Relaxed structures from a DFT study of these cases, among others:
- a top Zn atom (originally bonded to 5 F) carrying 2 CH3 (the surface has 2 F fewer) on ZnF2(110)
- the reaction Zn* + 2 F* + 2 CH4(g) → Zn vacancy + Zn(CH3)2(g) + 2 HF(g) at a top Zn atom (originally bonded to 5 F) on ZnF2(110)
- the reaction Zn* + 2 F* → Zn vacancy + ZnF2(g) at a top Zn atom (originally bonded to 5 F) on ZnF2(110)
- the reaction Zn(CH3)2* → Zn vacancy + Zn(CH3)2(g) at a top Zn atom (originally bonded to 5 F) on ZnF2(110)
- the reaction Zn(CH3)* + F* + CH4(g) → Zn(CH3)2* + HF(g) at a top Zn atom (originally bonded to 5 F) on ZnF2(110)
- the vacancy left by removing a top Zn atom (originally bonded to 5 F) and 2 F on ZnF2(110)
- the reaction Zn* + 2 F* + 2 Al(CH3)3(g) → Zn vacancy + Zn(CH3)2(g) + 2 AlF(CH3)2(g) at a top Zn atom (originally bonded to 5 F) on ZnF2(110)
- the reaction Zn(CH3)* + F* + Al(CH3)3(g) → Zn(CH3)2* + AlF(CH3)2(g) at a top Zn atom (originally bonded to 5 F) on ZnF2(110)

They can include metastable forms and reference structures, such as a clean host or a free molecule. Learned potentials proposed many of the starting structures, and made any amorphous part.

A slab (C2F94H6Zn48), relaxed in r2SCAN+rVV10 with the first 40 atoms held:
150
Lattice="13.2354 0 0 6.6177 12.4841 0 0 0 30" pbc="T T F"
F 0.038 0 6
F 6.654 0 6
F 6.655 3.121 6
F 13.273 3.121 6
F 6.655 6.242 6
F 13.272 6.242 6
F 6.656 9.364 6
F 13.272 9.363 6
F 4.474 1.561 6.997
F 11.092 1.561 6.997
F 4.474 4.682 6.997
F 11.091 4.682 6.997
F 4.474 7.803 6.997
F 11.091 7.803 6.997
F 11.091 10.924 6.997
F 17.709 10.924 6.997
Zn 6.56 1.561 7.133
Zn 13.178 1.561 7.133
Zn 6.56 4.682 7.133
Zn 13.178 4.682 7.133
Zn 6.56 7.803 7.133
Zn 13.178 7.803 7.133
Zn 6.56 10.924 7.133
Zn 13.178 10.924 7.133
F 2.024 1.561 7.246
F 8.642 1.561 7.245
F 8.642 4.682 7.246
F 15.259 4.682 7.246
F 8.642 7.803 7.246
F 15.259 7.803 7.245
F 8.642 10.924 7.246
F 15.259 10.924 7.246
Zn 3.267 0 7.312
Zn 9.885 0 7.311
Zn 3.267 3.121 7.311
Zn 9.884 3.121 7.311
Zn 9.884 6.242 7.312
Zn 16.502 6.242 7.311
Zn 9.884 9.363 7.312
Zn 16.502 9.363 7.311
F 6.47 3.101 8.545
F 6.469 6.257 8.545
F 6.442 9.375 8.549
F 13.073 9.382 8.529
F 19.686 12.469 8.535
F 13.085 3.116 8.551
F 13.093 6.241 8.552
F 13.073 12.481 8.553
F 10.002 0.035 9.273
F 3.423 3.113 9.263
F 9.958 3.146 9.329
F 3.421 6.244 9.262
F 9.969 6.221 9.289
F 10.002 9.331 9.274
F 16.649 9.387 9.264
F 10.031 12.463 9.265
F 1.344 1.577 10.37
F 14.579 4.679 10.43
F 14.582 7.787 10.369
Zn 13.239 0.038 10.491
Zn 3.314 1.562 10.55
Zn 6.624 3.131 10.513
Zn 13.227 3.132 10.55
F 7.936 4.675 10.473
Zn 6.632 6.234 10.513
Zn 16.547 7.797 10.549
F 7.887 7.855 10.534
Zn 13.236 9.323 10.485
Zn 6.586 9.382 10.534
F 7.912 10.914 10.471
Zn 9.921 10.902 10.537
F 14.527 10.927 10.477
Zn 16.537 10.943 10.533
Zn 13.212 12.467 10.537
F 7.903 1.521 10.558
Zn 9.924 1.61 10.644
F 11.918 1.564 10.64
Zn 3.313 4.68 10.568
F 5.291 4.678 10.58
Zn 13.222 6.229 10.556
Zn 9.922 7.757 10.629
F 11.929 7.798 10.622
F 5.306 1.532 10.689
F 11.914 4.674 10.673
F 5.297 7.834 10.679
F 11.927 10.908 10.71
F 18.543 10.945 10.73
Zn 9.916 4.707 10.837
F 3.253 0 11.841
F 16.48 9.362 11.839
F 16.396 12.434 11.841
F 3.29 3.107 11.873
F 16.528 6.248 11.872
F 9.799 6.33 11.933
F 9.813 9.416 11.85
F 9.82 3.053 12.037
F 0.286 0.098 12.46
F 13.476 3.101 12.528
F 6.655 3.172 12.504
F 6.592 6.188 12.496
F 13.513 6.263 12.528
F 13.468 9.244 12.462
F 6.596 9.418 12.703
F 13.195 12.412 12.699
F 11.305 1.316 13.601
F 11.315 4.777 13.556
F 11.259 7.935 13.699
Zn 13.288 10.749 13.719
Zn 6.677 11.082 13.718
Zn 3.325 0.011 13.786
Zn 6.696 1.675 13.772
Zn 3.386 3.121 13.83
F 8.691 4.805 13.797
Zn 3.397 6.222 13.828
Zn 6.71 7.668 13.771
Zn 16.562 9.317 13.784
Zn 9.976 9.355 13.813
Zn 16.591 12.44 13.81
Zn 13.285 4.681 13.926
F 4.66 1.505 13.987
Zn 13.255 1.6 13.98
F 4.633 4.665 13.978
Zn 13.244 7.742 13.98
F 4.661 7.839 13.976
F 15.326 10.838 14.035
F 17.859 10.833 14.021
F 8.713 10.97 14.043
F 11.238 10.981 14.018
F 2.172 1.582 14.131
Zn 10.074 3.194 14.103
Zn 6.765 4.688 14.065
F 15.4 4.674 14.097
F 15.405 7.755 14.135
F 8.434 1.013 14.252
F 8.453 8.285 14.27
Zn 10.156 6.107 14.517
F 13.246 9.402 15.05
F 6.603 3.056 15.103
F 13.226 3.136 15.104
F 13.217 6.214 15.122
F 6.56 6.307 15.118
F 6.638 12.425 15.052
C 10.049 2.835 16.011
H 10.368 1.816 16.241
C 10.019 6.726 16.344
H 9.043 2.983 16.406
H 10.392 7.748 16.444
H 10.74 3.516 16.51
H 8.98 6.696 16.672
H 10.621 6.089 16.993

A slab (C2F94H6Zn48), relaxed in r2SCAN+rVV10 with the first 40 atoms held:
150
Lattice="13.2354 0 0 6.6177 12.4841 0 0 0 30" pbc="T T F"
F 0.038 0 6
F 6.654 0 6
F 6.655 3.121 6
F 13.273 3.121 6
F 6.655 6.242 6
F 13.272 6.242 6
F 6.656 9.364 6
F 13.272 9.363 6
F 4.474 1.561 6.997
F 11.092 1.561 6.997
F 4.474 4.682 6.997
F 11.091 4.682 6.997
F 4.474 7.803 6.997
F 11.091 7.803 6.997
F 11.091 10.924 6.997
F 17.709 10.924 6.997
Zn 6.56 1.561 7.133
Zn 13.178 1.561 7.133
Zn 6.56 4.682 7.133
Zn 13.178 4.682 7.133
Zn 6.56 7.803 7.133
Zn 13.178 7.803 7.133
Zn 6.56 10.924 7.133
Zn 13.178 10.924 7.133
F 2.024 1.561 7.246
F 8.642 1.561 7.245
F 8.642 4.682 7.246
F 15.259 4.682 7.246
F 8.642 7.803 7.246
F 15.259 7.803 7.245
F 8.642 10.924 7.246
F 15.259 10.924 7.246
Zn 3.267 0 7.312
Zn 9.885 0 7.311
Zn 3.267 3.121 7.311
Zn 9.884 3.121 7.311
Zn 9.884 6.242 7.312
Zn 16.502 6.242 7.311
Zn 9.884 9.363 7.312
Zn 16.502 9.363 7.311
F 6.441 3.126 8.531
F 13.1 3.123 8.55
F 6.44 9.343 8.537
F 13.067 12.468 8.55
F 19.679 12.476 8.527
F 6.455 6.272 8.552
F 13.108 6.251 8.553
F 13.087 9.366 8.553
F 10.026 0.024 9.267
F 3.412 3.116 9.265
F 9.992 3.182 9.287
F 3.466 6.259 9.269
F 9.953 6.262 9.28
F 9.938 9.294 9.301
F 16.693 9.363 9.274
F 9.996 12.441 9.268
F 7.923 1.499 10.402
F 1.336 1.58 10.377
F 14.593 4.708 10.428
F 14.598 7.809 10.419
F 14.569 10.918 10.422
F 7.894 10.958 10.438
Zn 13.219 0.066 10.492
Zn 6.618 3.057 10.498
F 7.892 4.635 10.474
Zn 6.64 6.188 10.497
Zn 6.587 9.423 10.474
Zn 13.243 9.353 10.547
Zn 3.303 1.54 10.56
F 5.277 1.51 10.604
Zn 9.914 1.606 10.566
F 11.913 1.607 10.637
Zn 13.244 3.153 10.551
Zn 3.322 4.674 10.555
F 11.947 4.702 10.649
Zn 13.239 6.256 10.555
Zn 16.563 7.809 10.566
Zn 9.906 10.88 10.572
Zn 16.535 10.949 10.556
F 18.527 10.966 10.634
Zn 13.214 12.446 10.557
F 5.306 4.659 10.658
Zn 9.935 4.719 10.745
F 7.818 7.833 10.702
Zn 9.936 7.764 10.722
F 11.942 7.811 10.667
F 11.899 10.889 10.677
F 5.33 7.805 10.827
F 3.293 3.119 11.871
F 9.735 3.062 11.892
F 3.316 6.246 11.867
F 9.685 6.257 11.87
F 9.683 9.412 11.906
F 16.539 9.374 11.877
F 9.82 12.47 11.858
F 16.517 12.481 11.869
F 0.126 0.16 12.488
F 6.645 2.892 12.489
F 13.566 3.093 12.521
F 13.574 6.287 12.549
F 13.514 9.39 12.526
F 6.593 6.052 12.61
F 6.583 9.621 12.566
F 13.352 12.42 12.57
Zn 6.684 7.822 13.269
F 11.375 4.504 13.451
F 11.252 7.961 13.534
Zn 9.996 0.07 13.825
Zn 3.345 3.095 13.826
Zn 6.695 4.385 13.781
Zn 3.403 6.237 13.807
Zn 16.585 9.39 13.825
Zn 6.702 11.17 13.796
Zn 9.988 12.433 13.813
F 4.592 1.533 13.916
F 11.241 1.577 13.931
Zn 9.979 3.293 13.925
Zn 13.253 4.707 13.892
Zn 13.162 7.787 13.899
Zn 9.904 9.223 13.924
Zn 6.697 1.438 14.043
Zn 13.296 1.67 14.003
F 8.553 4.611 14.026
F 4.68 4.717 14.016
F 4.818 7.816 13.973
F 11.166 10.87 13.962
Zn 13.278 10.859 13.967
F 17.918 10.871 14.049
F 2.153 1.515 14.126
F 8.753 1.586 14.136
F 15.433 4.687 14.099
F 8.664 10.935 14.119
F 15.44 10.984 14.093
F 15.53 7.791 14.174
F 8.215 8.235 14.255
F 13.215 0.043 15.112
F 6.49 3.038 15.136
F 13.385 3.206 15.136
F 13.024 6.243 15.107
F 13.396 9.295 15.088
F 13.209 12.374 15.165
H 11.273 3.626 15.769
H 9.586 8.335 16.01
H 11.377 8.63 15.982
H 9.5 3.953 16.086
Zn 10.802 6.129 16.163
C 10.539 4.206 16.342
C 10.565 8.044 16.418
H 10.666 3.858 17.371
H 10.52 8.319 17.476

A slab (C2F94H6Zn48), relaxed in r2SCAN+rVV10 with the first 40 atoms held:
150
Lattice="13.2354 0 0 6.6177 12.4841 0 0 0 30" pbc="T T F"
F 0.038 0 6
F 6.654 0 6
F 6.655 3.121 6
F 13.273 3.121 6
F 6.655 6.242 6
F 13.272 6.242 6
F 6.656 9.364 6
F 13.272 9.363 6
F 4.474 1.561 6.997
F 11.092 1.561 6.997
F 4.474 4.682 6.997
F 11.091 4.682 6.997
F 4.474 7.803 6.997
F 11.091 7.803 6.997
F 11.091 10.924 6.997
F 17.709 10.924 6.997
Zn 6.56 1.561 7.133
Zn 13.178 1.561 7.133
Zn 6.56 4.682 7.133
Zn 13.178 4.682 7.133
Zn 6.56 7.803 7.133
Zn 13.178 7.803 7.133
Zn 6.56 10.924 7.133
Zn 13.178 10.924 7.133
F 2.024 1.561 7.246
F 8.642 1.561 7.245
F 8.642 4.682 7.246
F 15.259 4.682 7.246
F 8.642 7.803 7.246
F 15.259 7.803 7.245
F 8.642 10.924 7.246
F 15.259 10.924 7.246
Zn 3.267 0 7.312
Zn 9.885 0 7.311
Zn 3.267 3.121 7.311
Zn 9.884 3.121 7.311
Zn 9.884 6.242 7.312
Zn 16.502 6.242 7.311
Zn 9.884 9.363 7.312
Zn 16.502 9.363 7.311
F 6.463 6.261 8.547
F 13.088 6.265 8.547
F 6.445 9.371 8.549
F 13.082 9.365 8.55
F 13.075 12.462 8.539
F 19.697 12.462 8.539
F 6.478 3.12 8.556
F 13.089 3.12 8.553
F 10.007 0.027 9.265
F 3.384 3.122 9.259
F 9.977 3.166 9.324
F 10.001 6.231 9.279
F 3.381 6.254 9.27
F 10.01 9.328 9.281
F 16.633 9.367 9.264
F 10.004 12.441 9.267
F 1.327 1.569 10.392
F 14.564 4.676 10.412
Zn 6.603 0.021 10.496
Zn 13.234 0.024 10.496
Zn 3.3 1.559 10.542
F 7.932 1.56 10.462
F 7.932 4.67 10.512
Zn 6.623 6.222 10.51
Zn 13.208 6.221 10.51
F 7.881 7.843 10.533
F 14.554 7.828 10.489
Zn 6.586 9.364 10.535
Zn 13.232 9.36 10.535
F 7.915 10.892 10.51
F 14.529 10.901 10.494
Zn 16.542 10.936 10.509
F 5.277 1.564 10.583
Zn 9.921 1.621 10.636
F 11.914 1.554 10.633
Zn 6.615 3.122 10.575
Zn 13.217 3.124 10.567
Zn 3.3 4.677 10.569
F 5.275 4.675 10.592
Zn 9.922 7.757 10.604
Zn 16.539 7.795 10.56
Zn 9.924 10.894 10.568
F 11.914 4.674 10.661
F 5.286 7.826 10.676
F 11.962 7.835 10.747
F 11.927 10.892 10.711
F 18.546 10.919 10.71
Zn 9.916 4.716 10.852
F 3.246 0.002 11.839
F 16.473 9.368 11.842
F 16.449 12.414 11.816
F 3.24 3.112 11.862
F 16.494 6.252 11.882
F 9.845 6.351 11.908
F 9.84 9.374 11.873
F 9.887 3.068 12.031
F 0.227 0.075 12.47
F 6.633 0.072 12.475
F 6.556 6.179 12.487
F 13.497 6.172 12.473
F 6.61 3.088 12.578
F 13.418 3.096 12.561
F 6.569 9.379 12.73
F 13.427 9.378 12.731
F 11.3 1.317 13.699
F 11.29 4.828 13.685
Zn 6.683 11.055 13.727
Zn 13.247 11.051 13.733
Zn 3.339 0.018 13.795
Zn 3.336 3.12 13.82
F 8.653 4.795 13.802
Zn 3.34 6.222 13.838
Zn 6.703 7.631 13.784
Zn 13.225 7.627 13.756
Zn 9.939 9.333 13.83
Zn 16.558 9.321 13.777
Zn 16.58 12.406 13.779
F 8.649 1.327 13.893
F 11.215 10.959 13.918
F 4.583 1.559 13.97
Zn 6.676 1.569 14.039
Zn 13.255 1.567 14.018
Zn 6.704 4.627 14.016
Zn 13.23 4.629 13.995
F 4.581 4.672 13.974
F 4.601 7.813 14.019
F 17.845 10.824 14.014
F 8.705 10.973 14.032
F 2.117 1.558 14.108
Zn 9.988 3.062 14.095
F 15.353 4.676 14.103
F 15.316 7.803 14.097
F 15.305 10.831 14.108
F 11.456 8.246 14.185
F 8.433 8.275 14.313
Zn 10.012 5.744 14.92
F 6.554 6.258 15.1
F 13.295 6.262 15.084
F 6.626 12.377 15.078
F 13.194 12.374 15.086
F 6.605 3.096 15.194
F 13.25 3.095 15.169
C 10.072 3.07 16.055
H 10.215 2.035 16.38
H 9.139 3.424 16.498
H 10.908 3.641 16.462
C 10.043 6.727 16.567
H 9.206 7.421 16.617
H 10.983 7.271 16.658
H 9.964 6.025 17.398

A slab (C2F94H6Zn48), relaxed in r2SCAN+rVV10 with the first 40 atoms held:
150
Lattice="13.2354 0 0 6.6177 12.4841 0 0 0 30" pbc="T T F"
F 0.038 0 6
F 6.654 0 6
F 6.655 3.121 6
F 13.273 3.121 6
F 6.655 6.242 6
F 13.272 6.242 6
F 6.656 9.364 6
F 13.272 9.363 6
F 4.474 1.561 6.997
F 11.092 1.561 6.997
F 4.474 4.682 6.997
F 11.091 4.682 6.997
F 4.474 7.803 6.997
F 11.091 7.803 6.997
F 11.091 10.924 6.997
F 17.709 10.924 6.997
Zn 6.56 1.561 7.133
Zn 13.178 1.561 7.133
Zn 6.56 4.682 7.133
Zn 13.178 4.682 7.133
Zn 6.56 7.803 7.133
Zn 13.178 7.803 7.133
Zn 6.56 10.924 7.133
Zn 13.178 10.924 7.133
F 2.024 1.561 7.246
F 8.642 1.561 7.245
F 8.642 4.682 7.246
F 15.259 4.682 7.246
F 8.642 7.803 7.246
F 15.259 7.803 7.245
F 8.642 10.924 7.246
F 15.259 10.924 7.246
Zn 3.267 0 7.312
Zn 9.885 0 7.311
Zn 3.267 3.121 7.311
Zn 9.884 3.121 7.311
Zn 9.884 6.242 7.312
Zn 16.502 6.242 7.311
Zn 9.884 9.363 7.312
Zn 16.502 9.363 7.311
F 13.087 0.007 8.538
F 13.095 3.113 8.548
F 13.095 6.242 8.534
F 13.096 9.372 8.547
F 13.088 12.478 8.538
F 6.456 3.121 8.558
F 6.471 6.242 8.569
F 6.457 9.363 8.559
F 10 0.033 9.271
F 3.343 3.118 9.268
F 10.016 3.167 9.292
F 3.328 6.242 9.273
F 10.011 6.24 9.273
F 10.015 9.316 9.29
F 16.578 9.368 9.268
F 10.001 12.453 9.27
F 7.94 1.601 10.437
F 7.94 10.882 10.436
Zn 6.628 0.047 10.499
Zn 3.296 1.55 10.546
F 1.301 1.561 10.486
Zn 13.221 3.099 10.532
F 7.91 4.679 10.533
F 14.532 4.667 10.506
Zn 13.178 6.242 10.482
F 7.91 7.805 10.532
F 14.533 7.817 10.503
Zn 13.222 9.384 10.53
F 14.537 10.924 10.486
Zn 16.532 10.936 10.547
Zn 6.628 12.436 10.499
F 5.27 1.56 10.6
Zn 9.936 1.601 10.58
Zn 6.59 3.137 10.566
Zn 3.285 4.683 10.566
F 5.254 4.688 10.623
Zn 6.604 6.242 10.581
F 5.254 7.795 10.621
Zn 16.521 7.803 10.566
Zn 6.59 9.346 10.568
Zn 9.936 10.883 10.576
F 18.506 10.924 10.599
F 11.945 1.527 10.709
F 11.955 4.634 10.681
Zn 9.91 4.722 10.711
Zn 9.909 7.759 10.705
F 11.955 7.85 10.677
F 11.945 10.956 10.706
F 3.163 0.014 11.846
F 3.221 3.115 11.865
F 9.979 3.077 11.914
F 10.048 6.243 11.886
F 16.402 6.243 11.884
F 9.981 9.405 11.906
F 16.459 9.369 11.866
F 16.405 12.469 11.85
F 6.767 0.135 12.492
F 13.315 6.245 12.486
F 6.767 12.345 12.492
F 6.55 3.076 12.563
F 6.52 6.243 12.583
F 6.546 9.406 12.566
F 13.383 3.067 12.661
F 13.385 9.414 12.658
Zn 13.159 1.411 13.716
Zn 13.16 11.067 13.716
Zn 3.179 0.03 13.805
Zn 3.347 3.135 13.812
F 8.665 4.522 13.785
Zn 13.212 4.748 13.821
Zn 16.503 6.243 13.835
Zn 13.213 7.739 13.827
F 8.669 7.969 13.782
Zn 16.587 9.348 13.813
F 11.172 11.073 13.838
Zn 16.417 12.454 13.81
F 11.171 1.415 13.858
Zn 9.944 3.157 13.942
Zn 9.954 9.327 13.929
F 4.478 1.528 13.986
Zn 6.608 1.611 14.028
F 4.497 4.717 14.015
Zn 6.729 4.695 13.976
F 4.5 7.766 14.023
Zn 6.738 7.778 13.985
Zn 6.614 10.864 14.033
F 17.717 10.953 13.995
F 1.981 1.653 14.098
F 15.235 4.646 14.102
F 15.237 7.839 14.105
F 15.219 10.83 14.098
F 8.689 1.542 14.16
F 8.696 10.937 14.165
F 11.65 3.896 14.479
F 11.66 8.61 14.492
F 13.204 6.243 15.041
F 13.211 0.048 15.059
F 6.417 3.151 15.143
F 6.435 9.323 15.15
F 13.205 12.428 15.059
F 6.743 6.233 15.181
H 10.132 3.942 16.241
H 10.137 8.375 16.245
H 8.347 3.705 16.267
H 8.358 8.619 16.316
Zn 9.013 6.161 16.564
C 9.186 4.24 16.713
C 9.204 8.076 16.738
H 9.262 3.923 17.757
H 9.304 8.374 17.786
